Relaxed structures from a DFT study of Ca on Ta's site in Ta2O5 (C2/c)

They can include metastable forms and reference structures, such as a clean host or a free molecule. Learned potentials proposed many of the starting structures, and made any amorphous part.

A periodic cell (CaO50Ta19, charge -3), relaxed in r2SCAN:
70
Lattice="6.4114 -7.3006 0.0282 -7.7548 -2.4335 5.341 -5.068 -7.3006 -5.3974" pbc="T T T"
Ta -0.747 -13.44 -4.127
O -5.656 -7.074 -4.067
Ca -3.683 -6.16 -3.956
Ta -3.627 -10.99 -3.947
O -1.759 -10.094 -3.408
O -1.838 -14.946 -3.345
O -4.271 -9.429 -2.859
O 2.002 -11.71 -2.811
O -7.159 -9.977 -2.577
O -0.781 -7.57 -2.553
O -0.735 -12.448 -2.526
O -3.253 -11.773 -2.055
O 3.147 -9.343 -1.975
O -3.258 -6.971 -1.814
Ta -1.446 -10.984 -1.455
Ta -7.849 -8.481 -1.457
O -6.094 -12.57 -1.418
Ta -1.492 -6.056 -1.438
Ta -4.374 -13.448 -1.258
Ta 2.079 -10.895 -1.259
O 0.296 -10.174 -1.299
Ta -4.286 -8.5 -1.267
O -6.07 -7.79 -1.327
Ta 2.092 -6.055 -1.253
O 0.326 -5.378 -1.311
O -8.814 -11.867 -0.781
O -2.437 -14.243 -0.681
O -2.451 -9.392 -0.683
O 3.931 -6.942 -0.69
O -2.468 -4.504 -0.678
O -5.05 -14.891 -0.488
O 1.461 -7.61 -0.177
O -4.946 -10.012 -0.148
O -4.962 -5.123 -0.15
O 1.444 -2.736 -0.15
O -7.828 -14.346 0.117
O -1.433 -11.88 0.146
O -7.807 -9.46 0.1
O -1.448 -2.185 0.108
O -1.405 -7.023 0.169
O -10.224 -10.25 0.529
O -3.959 -12.528 0.663
O -3.957 -7.66 0.713
O 2.403 -5.212 0.657
O -3.939 -2.75 0.738
Ta -8.543 -10.964 1.215
Ta -2.097 -8.539 1.222
Ta -8.538 -6.106 1.239
O -6.727 -11.679 1.275
O -6.741 -6.793 1.321
O -0.349 -4.341 1.338
Ta -2.141 -3.656 1.259
Ta -4.976 -10.982 1.421
O -0.332 -9.253 1.38
Ta -4.971 -6.091 1.415
Ta 1.432 -8.485 1.454
O -3.124 -10.07 1.995
O -3.105 -5.226 1.977
O -9.415 -7.579 2.067
O 0.788 -6.929 2.428
O -5.657 -9.462 2.506
O -5.598 -4.614 2.532
O -2.111 -7.583 2.806
O -8.503 -5.073 2.777
O -4.62 -6.969 3.351
O -4.619 -2.077 3.355
Ta -2.77 -10.906 3.944
Ta -2.742 -6.087 3.939
O -0.986 -10.222 4.036
Ta -5.625 -3.629 4.133

A periodic cell (CaO50Ta19, charge -1), relaxed in r2SCAN:
70
Lattice="6.4114 -7.3006 0.0282 -7.7548 -2.4335 5.341 -5.068 -7.3006 -5.3974" pbc="T T T"
Ta -0.809 -13.436 -4.161
O -5.772 -7.161 -4.15
Ta -3.605 -10.954 -3.962
Ca -3.804 -6.364 -3.99
O -1.731 -10.079 -3.397
O -1.887 -14.94 -3.334
O -4.256 -9.42 -2.864
O 2.873 -11.715 -2.827
O -0.844 -7.439 -2.666
O -7.173 -9.959 -2.566
O -0.688 -12.488 -2.531
O -3.186 -11.789 -2.059
O 3.134 -9.296 -1.933
O -3.282 -6.987 -1.786
Ta -1.436 -10.971 -1.545
O 0.446 -10.341 -1.487
Ta -7.847 -8.443 -1.476
O -6.121 -12.568 -1.421
O 0.262 -5.363 -1.378
O -6.064 -7.783 -1.338
Ta -1.527 -6.133 -1.337
Ta 2.031 -6.037 -1.261
Ta -4.408 -13.43 -1.208
Ta -4.297 -8.534 -1.24
Ta 2.211 -10.864 -1.092
O -8.817 -11.872 -0.79
O -2.404 -9.408 -0.695
O 3.88 -6.936 -0.71
O -2.458 -14.247 -0.621
O -2.425 -4.546 -0.563
O -5.072 -14.849 -0.396
O 1.416 -7.592 -0.173
O -4.935 -5.179 -0.212
O 1.445 -2.748 -0.177
O -4.944 -10.025 -0.137
O -7.835 -14.347 0.131
O -7.78 -9.46 0.07
O -1.455 -2.227 0.132
O -1.378 -11.81 0.157
O -1.378 -7.06 0.219
O -10.222 -10.264 0.478
O -3.942 -12.462 0.628
O 2.382 -5.21 0.643
O -3.949 -7.69 0.725
O -3.95 -2.778 0.65
Ta -8.522 -10.931 1.141
Ta -8.507 -5.911 1.169
O -6.729 -11.711 1.3
Ta -2.118 -8.607 1.264
O -6.802 -6.796 1.313
Ta -2.071 -3.704 1.321
O -0.335 -9.292 1.364
Ta -4.991 -6.125 1.395
O -0.306 -4.374 1.395
Ta -5.006 -10.955 1.465
Ta 1.379 -8.429 1.485
O -3.133 -10.09 2.026
O -3.126 -5.239 1.98
O -9.904 -7.32 2.223
O -5.697 -9.436 2.488
O 0.729 -6.938 2.462
O -5.609 -4.622 2.469
O -2.111 -7.61 2.819
O -8.521 -5.049 2.792
O -4.649 -6.97 3.336
O -4.627 -2.085 3.321
Ta -2.761 -6.113 3.93
Ta -2.774 -10.886 4.015
O -0.976 -10.222 4.041
Ta -5.619 -3.644 4.076

A periodic cell (CaO120Ta47, charge -3), relaxed in r2SCAN:
168
Lattice="-12.8228 0 -0.0563 -3.7247 7.3006 -10.7666 -3.7247 -7.3006 -10.7666" pbc="T T T"
O -8.061 0.245 -20.204
O -10.666 -0.339 -19.518
O -13.154 0.259 -19.005
O -16.001 -0.272 -18.743
O -12.084 -2.093 -18.187
O -18.471 0.331 -18.009
Ta -10.24 -1.172 -17.626
Ta -16.694 1.247 -17.627
O -8.463 -0.494 -17.48
O -14.882 1.928 -17.48
Ta -6.679 -1.187 -17.407
Ta -13.124 1.233 -17.434
O -17.656 -2.098 -16.874
O -11.245 0.357 -16.872
O -17.672 2.811 -16.862
O -7.343 -2.709 -16.297
O -13.737 -0.277 -16.311
O -7.348 2.179 -16.285
O -10.249 -2.161 -16.058
O -16.631 0.28 -16.018
O -10.242 2.711 -16.026
O -12.743 -2.793 -15.517
O -12.745 2.088 -15.497
O -6.346 -0.362 -15.424
Ta -10.891 -3.659 -14.93
O -15.537 -1.948 -14.857
Ta -17.303 -1.214 -14.946
Ta -10.904 1.198 -14.932
Ta -17.332 3.656 -14.932
O -9.117 -4.37 -14.839
O -9.121 0.497 -14.832
O -15.553 2.942 -14.836
Ta -13.772 3.638 -14.758
Ta -7.339 -3.659 -14.723
Ta -13.757 -1.261 -14.732
Ta -7.349 1.204 -14.732
O -11.913 -0.334 -14.208
O -11.897 4.496 -14.2
O -5.517 -2.771 -14.146
O -5.505 2.093 -14.137
O -14.37 -4.498 -13.779
O -14.387 5.122 -13.65
O -8.03 -2.157 -13.617
O -14.446 0.277 -13.648
O -8.011 2.708 -13.606
O -17.329 -5.113 -13.389
O -10.878 -2.701 -13.363
O -17.319 -0.269 -13.358
O -10.889 2.144 -13.351
O -17.326 4.622 -13.36
O -13.37 -2.034 -12.856
O -7.018 -4.51 -12.786
O -7.01 0.355 -12.772
O -13.405 2.762 -12.82
O -7.011 5.236 -12.769
Ta -11.591 -6.06 -12.233
O -9.822 -5.336 -12.17
Ta -5.156 -3.611 -12.195
O -16.247 -2.836 -12.203
Ta -11.62 -1.219 -12.24
O -9.814 -0.483 -12.167
Ta -5.167 1.233 -12.202
O -16.213 1.94 -12.157
Ta -11.556 3.651 -12.241
Ta -5.159 6.135 -12.184
Ta -14.525 -3.73 -12.055
Ta -14.431 1.235 -12.08
O -9.784 4.373 -12.148
Ta -14.413 6.116 -12.058
Ta -8.05 -6.04 -12.044
Ta -8.058 -1.185 -12.049
Ta -8.01 3.683 -12.042
O -12.543 5.17 -11.556
O -12.588 -4.521 -11.487
O -6.195 -2.078 -11.46
O -12.598 0.36 -11.495
O -6.181 2.781 -11.464
O -15.206 -5.181 -11.312
O -15.112 4.549 -11.002
O -8.709 -2.673 -10.922
O -15.096 -0.264 -10.947
O -8.691 2.168 -10.933
O -8.715 7.04 -10.941
O -11.533 -7.028 -10.672
O -11.579 -2.141 -10.666
O -11.563 2.692 -10.66
O -5.176 5.114 -10.653
O -5.175 -4.593 -10.636
O -5.173 0.279 -10.627
O -13.959 6.771 -10.252
O -7.764 -5.188 -10.138
O -14.115 -2.798 -10.144
O -7.683 -0.336 -10.101
O -14.085 2.092 -10.124
O -7.679 4.526 -10.099
Ta -12.249 1.202 -9.551
Ta -12.269 6.079 -9.554
Ta -5.841 -6.123 -9.53
O -10.485 -4.35 -9.457
Ta -12.278 -3.681 -9.538
Ta -5.851 -1.237 -9.526
O -10.471 0.491 -9.453
Ta -5.839 3.637 -9.519
O -10.47 5.332 -9.483
Ca -15.172 -6.162 -9.388
Ta -8.715 -3.663 -9.356
O -4.069 -1.919 -9.433
Ta -15.103 -1.248 -9.386
Ta -8.7 1.206 -9.363
O -4.059 2.935 -9.415
Ta -15.102 3.649 -9.404
Ta -8.727 6.077 -9.365
O -6.862 -2.77 -8.784
O -13.272 -0.334 -8.817
O -6.852 2.091 -8.787
O -13.252 4.495 -8.81
O -13.148 -5.148 -8.699
O -9.363 2.716 -8.267
O -3.08 -4.402 -8.223
O -9.372 -2.139 -8.241
O -2.957 0.275 -8.222
O -2.919 5.157 -8.229
O -12.238 -2.646 -7.994
O -5.844 -0.263 -7.959
O -12.248 2.156 -7.973
O -5.832 4.614 -7.961
O -5.848 -5.124 -7.928
O -8.382 -4.518 -7.422
O -14.749 -2.038 -7.433
O -8.347 0.359 -7.421
O -14.76 2.781 -7.441
Ta -12.911 -1.193 -6.862
Ta -12.924 3.673 -6.868
Ta -6.491 -3.649 -6.849
O -11.139 -0.469 -6.753
Ta -6.507 1.235 -6.837
O -11.145 4.374 -6.775
Ta -2.972 -3.607 -6.662
O -4.767 -2.872 -6.677
Ta -9.362 -1.19 -6.662
Ta -2.953 1.236 -6.652
O -4.73 1.945 -6.75
Ta -9.367 3.671 -6.685
O -7.539 -2.082 -6.101
O -13.935 0.363 -6.122
O -7.517 2.783 -6.116
O -10.049 -2.701 -5.567
O -10.02 2.135 -5.62
O -3.619 -0.26 -5.532
O -12.915 -2.145 -5.283
O -6.5 0.269 -5.273
O -12.915 2.704 -5.298
O -9.012 -0.338 -4.732
O -2.608 2.093 -4.705
O -2.6 -2.742 -4.629
Ta -7.198 -1.24 -4.156
Ta -13.59 1.205 -4.178
O -11.812 0.511 -4.075
O -5.408 -1.927 -4.044
Ta -3.638 -1.219 -3.951
Ta -10.042 1.253 -3.994
O -1.784 -0.326 -3.366
O -8.171 2.087 -3.437
O -4.307 0.29 -2.854
O -7.191 -0.27 -2.59
O -9.69 0.363 -2.078
O -12.472 -0.503 -1.406
O -2.501 0.359 -0.72

A periodic cell (CaO120Ta47, charge -1), relaxed in r2SCAN:
168
Lattice="-12.8228 0 -0.0563 -3.7247 7.3006 -10.7666 -3.7247 -7.3006 -10.7666" pbc="T T T"
O -8.182 0.156 -20.253
Ca -19.03 0.928 -20.157
O -10.725 -0.352 -19.497
O -13.188 0.245 -18.994
O -16.069 -0.134 -18.827
O -12.104 -2.104 -18.174
O -18.499 0.322 -17.945
Ta -10.258 -1.184 -17.613
O -8.476 -0.51 -17.466
Ta -16.721 1.179 -17.508
O -14.92 1.922 -17.515
Ta -6.702 -1.222 -17.361
Ta -13.155 1.217 -17.431
O -11.261 0.351 -16.864
O -17.663 -2.103 -16.836
O -17.607 2.794 -16.74
O -7.362 -2.731 -16.264
O -13.761 -0.267 -16.291
O -7.289 2.144 -16.331
O -10.268 -2.165 -16.037
O -16.607 0.243 -15.95
O -10.213 2.72 -16.042
O -12.763 -2.789 -15.498
O -12.726 2.085 -15.505
O -6.342 -0.381 -15.382
Ta -10.892 1.212 -14.952
Ta -10.919 -3.654 -14.915
Ta -17.344 -1.282 -14.879
Ta -17.236 3.632 -14.872
O -9.151 -4.389 -14.817
O -15.555 -1.972 -14.824
O -9.109 0.509 -14.847
O -15.496 2.91 -14.787
Ta -13.713 3.649 -14.756
Ta -7.383 -3.687 -14.685
Ta -13.792 -1.27 -14.716
Ta -7.338 1.206 -14.727
O -11.91 -0.328 -14.187
O -11.885 4.497 -14.198
O -5.539 -2.808 -14.111
O -5.491 2.104 -14.117
O -14.4 -4.536 -13.724
O -14.388 5.125 -13.674
O -8.041 -2.168 -13.593
O -14.448 0.277 -13.63
O -7.998 2.716 -13.629
O -10.884 2.147 -13.365
O -17.348 -5.136 -13.344
O -10.894 -2.701 -13.336
O -17.333 -0.29 -13.326
O -17.321 4.646 -13.339
O -7.05 -4.528 -12.76
O -13.374 -2.033 -12.842
O -7.021 0.355 -12.771
O -13.389 2.768 -12.81
O -7.01 5.225 -12.794
Ta -11.628 -1.158 -12.306
Ta -11.623 -6.058 -12.227
O -9.859 -5.321 -12.161
Ta -5.185 -3.638 -12.154
O -16.284 -2.846 -12.189
O -9.819 -0.477 -12.169
Ta -5.173 1.226 -12.185
O -16.226 1.952 -12.157
Ta -11.542 3.645 -12.227
O -9.773 4.373 -12.152
Ta -5.168 6.15 -12.164
Ta -14.44 1.261 -12.075
Ta -14.428 6.096 -12.074
Ta -8.105 -6.047 -12.025
Ta -14.564 -3.731 -12.018
Ta -8.059 -1.186 -12.03
Ta -8.005 3.672 -12.043
O -12.608 0.367 -11.487
O -6.19 2.771 -11.453
O -12.541 5.164 -11.547
O -12.612 -4.523 -11.413
O -6.216 -2.091 -11.443
O -15.222 -5.137 -11.176
O -15.12 4.544 -11.001
O -8.745 -2.675 -10.901
O -15.12 -0.222 -10.931
O -8.696 2.158 -10.941
O -8.75 7.027 -10.934
O -11.532 -7.038 -10.68
O -5.198 5.1 -10.659
O -5.195 -4.609 -10.589
O -11.567 -2.069 -10.638
O -5.179 0.27 -10.609
O -11.549 2.692 -10.65
O -13.965 6.764 -10.277
O -14.115 -2.716 -10.163
O -7.814 -5.201 -10.135
O -7.689 -0.343 -10.09
O -14.081 2.111 -10.112
O -7.695 4.519 -10.102
Ta -12.263 -3.483 -9.611
Ta -12.279 6.076 -9.571
Ta -5.929 -6.149 -9.538
Ta -5.854 -1.242 -9.513
Ta -12.252 1.214 -9.533
Ta -5.844 3.631 -9.511
O -10.498 5.316 -9.456
O -10.563 -4.348 -9.425
O -4.063 -1.928 -9.411
Ta -15.125 -1.181 -9.364
O -10.478 0.491 -9.441
Ta -8.709 1.208 -9.361
O -4.061 2.947 -9.396
Ta -15.107 3.66 -9.39
Ta -8.748 6.051 -9.358
Ta -8.762 -3.664 -9.342
O -6.875 -2.792 -8.79
O -13.274 -0.314 -8.788
O -6.859 2.086 -8.78
O -13.259 4.519 -8.781
O -13.644 -4.889 -8.532
O -15.013 -4.428 -8.258
O -9.373 2.71 -8.258
O -9.383 -2.148 -8.231
O -2.975 0.315 -8.21
O -2.919 5.184 -8.22
O -12.26 -2.62 -7.975
O -12.25 2.166 -7.954
O -5.851 4.614 -7.955
O -5.829 -5.172 -7.931
O -5.849 -0.278 -7.941
O -8.36 -4.537 -7.422
O -14.763 -1.979 -7.379
O -8.347 0.356 -7.415
O -14.769 2.796 -7.42
Ta -6.493 -3.676 -6.881
O -4.635 -3.047 -6.857
Ta -12.905 -1.157 -6.815
Ta -6.518 1.24 -6.833
Ta -12.928 3.674 -6.844
O -11.156 4.389 -6.754
Ta -9.346 -1.189 -6.652
O -11.123 -0.469 -6.732
O -4.742 1.954 -6.728
Ta -9.383 3.663 -6.675
Ta -2.966 1.264 -6.625
Ta -2.845 -3.549 -6.503
O -7.5 -2.095 -6.117
O -13.936 0.382 -6.1
O -7.535 2.778 -6.098
O -10.025 -2.717 -5.576
O -10.042 2.137 -5.6
O -3.614 -0.267 -5.527
O -12.909 -2.149 -5.256
O -6.501 0.274 -5.267
O -12.926 2.714 -5.265
O -2.596 -2.768 -4.715
O -9.006 -0.347 -4.726
O -2.626 2.086 -4.678
Ta -7.185 -1.227 -4.153
Ta -13.596 1.215 -4.154
O -5.393 -1.94 -4.082
O -11.827 0.498 -4.062
Ta -10.059 1.245 -3.983
Ta -3.657 -1.17 -3.917
O -1.797 -0.332 -3.361
O -8.198 2.092 -3.415
O -4.358 0.297 -2.87
O -7.186 -0.266 -2.586
O -9.696 0.355 -2.067
O -12.476 -0.489 -1.382
O -2.557 0.353 -0.737

A periodic cell (CaO50Ta19, charge -1), relaxed in HSE06:
70
Lattice="6.4114 -7.3006 0.0282 -7.7548 -2.4335 5.341 -5.068 -7.3006 -5.3974" pbc="T T T"
Ta -0.819 -13.43 -4.166
O -5.77 -7.123 -4.154
Ta -3.603 -10.948 -3.954
Ca -3.796 -6.37 -3.983
O -1.727 -10.067 -3.392
O -1.886 -14.936 -3.326
O 2.888 -11.742 -2.81
O -4.244 -9.423 -2.847
O -0.865 -7.431 -2.687
O -0.695 -12.472 -2.551
O -7.189 -9.952 -2.59
O -3.174 -11.782 -2.069
O 3.138 -9.31 -1.944
O -3.282 -7.002 -1.788
Ta -1.434 -10.974 -1.556
O 0.458 -10.365 -1.48
Ta -7.846 -8.45 -1.48
O -6.126 -12.598 -1.415
O 0.261 -5.4 -1.378
O -6.064 -7.813 -1.344
Ta -1.535 -6.139 -1.344
Ta 2.033 -6.043 -1.257
Ta -4.41 -13.442 -1.192
Ta -4.292 -8.541 -1.231
Ta 2.217 -10.868 -1.09
O -8.817 -11.878 -0.782
O -2.403 -9.413 -0.687
O 3.879 -6.947 -0.706
O -2.452 -14.254 -0.615
O -2.421 -4.555 -0.553
O -5.053 -14.847 -0.378
O -4.92 -5.173 -0.193
O 1.457 -2.739 -0.154
O -4.933 -10.018 -0.117
O 1.429 -7.584 -0.15
O -7.852 -14.353 0.11
O -1.391 -11.813 0.141
O -7.798 -9.464 0.051
O -1.467 -2.228 0.112
O -1.393 -7.062 0.202
O -10.219 -10.263 0.465
O -3.944 -12.46 0.625
O 2.372 -5.199 0.634
O -3.95 -2.776 0.631
O -3.951 -7.683 0.718
Ta -8.527 -10.924 1.138
Ta -8.504 -5.9 1.159
O -6.727 -11.68 1.299
Ta -2.124 -8.602 1.261
O -6.795 -6.763 1.31
Ta -2.072 -3.701 1.312
O -0.34 -9.262 1.366
Ta -4.984 -6.118 1.4
O -0.307 -4.344 1.4
Ta -5.005 -10.951 1.47
Ta 1.378 -8.418 1.497
O -3.131 -10.08 2.032
O -3.121 -5.229 1.985
O -9.919 -7.313 2.237
O -5.686 -9.449 2.508
O 0.739 -6.945 2.48
O -5.594 -4.632 2.486
O -2.125 -7.602 2.804
O -8.531 -5.038 2.769
O -4.656 -6.979 3.327
O -4.631 -2.091 3.318
Ta -2.768 -6.114 3.926
Ta -2.778 -10.891 4.008
O -0.977 -10.254 4.047
Ta -5.617 -3.652 4.077

A periodic cell (CaO50Ta19, charge -3), relaxed in HSE06:
70
Lattice="6.4114 -7.3006 0.0282 -7.7548 -2.4335 5.341 -5.068 -7.3006 -5.3974" pbc="T T T"
Ta -0.762 -13.432 -4.133
O -5.66 -7.034 -4.068
Ca -3.678 -6.156 -3.95
Ta -3.627 -10.984 -3.942
O -1.76 -10.083 -3.403
O -1.836 -14.942 -3.338
O 2.017 -11.72 -2.789
O -4.258 -9.43 -2.84
O -7.171 -9.972 -2.597
O -0.797 -7.562 -2.578
O -0.749 -12.439 -2.543
O -3.253 -11.773 -2.065
O 3.147 -9.35 -1.982
O -3.256 -6.982 -1.822
Ta -1.449 -10.989 -1.462
Ta -7.849 -8.489 -1.463
O -6.099 -12.602 -1.416
Ta -1.494 -6.064 -1.439
O 0.296 -10.204 -1.297
Ta -4.28 -8.505 -1.258
O -6.068 -7.824 -1.33
O 0.327 -5.413 -1.313
Ta -4.371 -13.456 -1.249
Ta 2.081 -10.898 -1.249
Ta 2.095 -6.062 -1.248
O -8.814 -11.875 -0.775
O -2.433 -14.255 -0.672
O -2.45 -9.396 -0.675
O 3.933 -6.951 -0.686
O -2.466 -4.513 -0.674
O -5.035 -14.887 -0.471
O 1.474 -7.604 -0.157
O -4.93 -10.006 -0.127
O -4.95 -5.119 -0.132
O 1.457 -2.728 -0.131
O -7.842 -14.352 0.097
O -1.449 -11.887 0.126
O -7.821 -9.468 0.08
O -1.461 -2.187 0.089
O -1.418 -7.029 0.152
O -10.22 -10.247 0.518
O 2.392 -5.2 0.647
O -3.961 -12.526 0.662
O -3.957 -7.651 0.706
O -3.937 -2.742 0.734
Ta -8.543 -10.965 1.208
Ta -2.101 -8.531 1.219
Ta -8.538 -6.099 1.236
O -6.721 -11.649 1.278
O -6.741 -6.761 1.319
O -0.35 -4.306 1.339
Ta -2.147 -3.65 1.252
Ta -4.971 -10.975 1.427
O -0.333 -9.218 1.381
Ta -4.966 -6.085 1.419
Ta 1.437 -8.479 1.46
O -3.12 -10.061 2.002
O -3.103 -5.217 1.981
O -9.407 -7.568 2.074
O 0.801 -6.938 2.447
O -5.643 -9.47 2.525
O -5.585 -4.623 2.547
O -2.124 -7.574 2.79
O -8.516 -5.065 2.758
O -4.624 -6.978 3.344
O -4.619 -2.085 3.352
Ta -2.775 -10.912 3.938
Ta -2.75 -6.091 3.934
O -0.985 -10.256 4.038
Ta -5.622 -3.64 4.132

A periodic cell (CaO50Ta19, charge -2, net moment 1 μB), relaxed in HSE06:
70
Lattice="6.4114 -7.3006 0.0282 -7.7548 -2.4335 5.341 -5.068 -7.3006 -5.3974" pbc="T T T"
Ta -0.768 -13.444 -4.115
O -5.664 -7.031 -4.057
Ta -3.615 -10.936 -3.988
Ca -3.679 -6.192 -3.891
O -1.762 -10.084 -3.4
O -1.846 -14.946 -3.331
O 2.01 -11.711 -2.811
O -4.25 -9.423 -2.843
O -7.189 -9.988 -2.576
O -0.802 -7.566 -2.576
O -0.773 -12.425 -2.539
O -3.263 -11.75 -2.052
O 3.157 -9.351 -1.98
O -3.258 -6.984 -1.795
Ta -7.836 -8.507 -1.471
Ta -4.254 -13.291 -1.366
O -6.058 -12.714 -1.358
Ta -1.391 -10.948 -1.449
Ta -1.483 -6.077 -1.435
Ta 2.12 -10.919 -1.264
O 0.331 -10.187 -1.272
Ta -4.281 -8.509 -1.252
O -6.077 -7.817 -1.327
O 0.328 -5.407 -1.305
Ta 2.09 -6.065 -1.244
O -8.809 -11.878 -0.776
O -2.556 -14.297 -0.674
O -2.445 -9.398 -0.673
O 3.927 -6.948 -0.673
O -2.458 -4.51 -0.665
O -5.025 -14.881 -0.473
O 1.44 -2.729 -0.173
O -4.934 -10.013 -0.131
O 1.47 -7.598 -0.15
O -4.942 -5.125 -0.144
O -7.83 -14.366 0.104
O -1.459 -11.911 0.096
O -7.827 -9.458 0.085
O -1.462 -2.188 0.099
O -1.416 -7.028 0.164
O -10.229 -10.247 0.504
O -3.958 -12.518 0.656
O -3.959 -7.659 0.716
O 2.396 -5.184 0.658
O -3.935 -2.744 0.735
Ta -8.547 -10.954 1.201
Ta -2.107 -8.532 1.23
O -6.73 -11.642 1.279
O -6.752 -6.753 1.301
Ta -8.559 -6.094 1.256
Ta -2.132 -3.666 1.256
Ta -4.975 -10.977 1.429
O -0.332 -9.215 1.385
Ta 1.442 -8.508 1.442
Ta -4.978 -6.086 1.407
O -0.337 -4.3 1.372
O -3.123 -10.062 2.008
O -3.092 -5.222 1.98
O -9.418 -7.568 2.084
O 0.81 -6.919 2.449
O -5.644 -9.468 2.532
O -5.579 -4.619 2.534
O -2.117 -7.586 2.807
O -8.51 -5.062 2.766
O -4.641 -2.072 3.345
O -4.616 -6.974 3.353
Ta -2.787 -6.118 3.939
Ta -2.776 -10.904 3.951
O -0.985 -10.246 4.038
Ta -5.623 -3.62 4.11

A periodic cell (CaO50Ta19, charge -1), relaxed in DD-RSH-CAM:
70
Lattice="6.4114 -7.3006 0.0282 -7.7548 -2.4335 5.341 -5.068 -7.3006 -5.3974" pbc="T T T"
Ta -0.826 -13.43 -4.172
O -5.77 -7.092 -4.151
Ca -3.782 -6.367 -3.981
Ta -3.601 -10.942 -3.947
O -1.728 -10.055 -3.384
O -1.886 -14.933 -3.32
O 2.903 -11.748 -2.795
O -4.232 -9.431 -2.829
O -0.884 -7.422 -2.707
O -0.718 -12.46 -2.571
O -7.204 -9.946 -2.609
O -3.169 -11.78 -2.076
O 3.14 -9.319 -1.952
O -3.282 -7.013 -1.787
Ta -1.433 -10.972 -1.563
O 0.464 -10.397 -1.477
Ta -7.848 -8.456 -1.486
O -6.129 -12.628 -1.415
Ta -1.542 -6.146 -1.35
O 0.261 -5.438 -1.375
O -6.066 -7.845 -1.344
Ta -4.408 -13.443 -1.187
Ta -4.291 -8.545 -1.225
Ta 2.035 -6.051 -1.25
Ta 2.223 -10.875 -1.087
O -8.818 -11.887 -0.774
O -2.405 -9.419 -0.679
O 3.877 -6.959 -0.7
O -2.447 -14.26 -0.61
O -2.42 -4.563 -0.546
O -5.036 -14.837 -0.364
O -4.904 -5.164 -0.176
O -4.919 -10.008 -0.097
O 1.442 -7.576 -0.128
O 1.47 -2.733 -0.137
O -7.811 -9.474 0.034
O -7.872 -14.364 0.088
O -1.405 -11.817 0.123
O -1.479 -2.23 0.096
O -1.407 -7.071 0.185
O -10.214 -10.264 0.453
O -3.945 -12.457 0.622
O 2.369 -5.19 0.628
O -3.947 -2.771 0.62
O -3.951 -7.674 0.712
Ta -8.53 -10.921 1.131
Ta -8.505 -5.893 1.149
O -6.726 -11.644 1.301
Ta -2.129 -8.594 1.257
O -6.789 -6.726 1.307
Ta -2.073 -3.694 1.304
O -0.345 -9.229 1.37
Ta -4.978 -6.112 1.407
O -0.307 -4.313 1.402
Ta -5 -10.946 1.476
Ta 1.38 -8.418 1.506
O -3.132 -10.069 2.038
O -3.119 -5.218 1.992
O -9.914 -7.308 2.251
O -5.672 -9.458 2.526
O 0.754 -6.954 2.498
O -5.579 -4.64 2.502
O -8.545 -5.03 2.749
O -2.139 -7.593 2.789
O -4.659 -6.989 3.32
O -4.633 -2.1 3.311
Ta -2.775 -6.117 3.92
Ta -2.782 -10.896 3.998
O -0.979 -10.287 4.047
Ta -5.616 -3.659 4.083

A periodic cell (CaO50Ta19, charge -3), relaxed in DD-RSH-CAM:
70
Lattice="6.4114 -7.3006 0.0282 -7.7548 -2.4335 5.341 -5.068 -7.3006 -5.3974" pbc="T T T"
Ta -0.775 -13.428 -4.14
O -5.667 -7.003 -4.068
Ta -3.625 -10.976 -3.937
Ca -3.669 -6.158 -3.945
O -1.761 -10.073 -3.397
O -1.834 -14.938 -3.33
O 2.034 -11.731 -2.765
O -4.245 -9.438 -2.822
O -0.766 -12.427 -2.562
O -7.185 -9.965 -2.614
O -0.812 -7.555 -2.6
O -3.251 -11.775 -2.075
O 3.146 -9.357 -1.989
O -3.256 -6.994 -1.824
Ta -1.454 -10.99 -1.469
Ta -7.853 -8.496 -1.469
O -6.103 -12.633 -1.417
Ta -1.501 -6.07 -1.449
O 0.297 -10.234 -1.295
O -6.068 -7.856 -1.331
O 0.325 -5.449 -1.314
Ta -4.365 -13.458 -1.243
Ta 2.088 -10.903 -1.24
Ta -4.275 -8.508 -1.25
Ta 2.099 -6.069 -1.24
O -8.813 -11.886 -0.768
O -2.428 -14.265 -0.664
O -2.449 -9.402 -0.666
O 3.931 -6.961 -0.681
O -2.463 -4.523 -0.666
O -5.018 -14.877 -0.456
O -4.914 -9.996 -0.108
O 1.487 -7.596 -0.137
O -4.936 -5.11 -0.113
O 1.469 -2.72 -0.116
O -7.86 -14.361 0.078
O -1.465 -11.895 0.106
O -7.832 -9.48 0.061
O -1.431 -7.037 0.135
O -1.476 -2.193 0.071
O -10.213 -10.248 0.506
O 2.384 -5.189 0.64
O -3.962 -12.518 0.657
O -3.957 -7.642 0.701
O -3.936 -2.734 0.729
Ta -8.547 -10.964 1.199
Ta -2.106 -8.523 1.214
Ta -8.542 -6.093 1.23
Ta -2.151 -3.644 1.244
O -6.719 -11.618 1.28
O -6.74 -6.728 1.318
O -0.351 -4.274 1.34
Ta -4.964 -10.97 1.434
O -0.334 -9.184 1.381
Ta -4.96 -6.08 1.426
Ta 1.443 -8.477 1.469
O -3.118 -10.05 2.009
O -3.102 -5.206 1.987
O -9.398 -7.555 2.081
O -5.63 -9.479 2.544
O 0.815 -6.948 2.466
O -5.571 -4.633 2.563
O -8.531 -5.053 2.739
O -2.138 -7.563 2.775
O -4.63 -6.988 3.336
O -4.62 -2.094 3.346
Ta -2.78 -10.915 3.93
Ta -2.761 -6.095 3.927
O -0.985 -10.289 4.037
Ta -5.616 -3.647 4.136
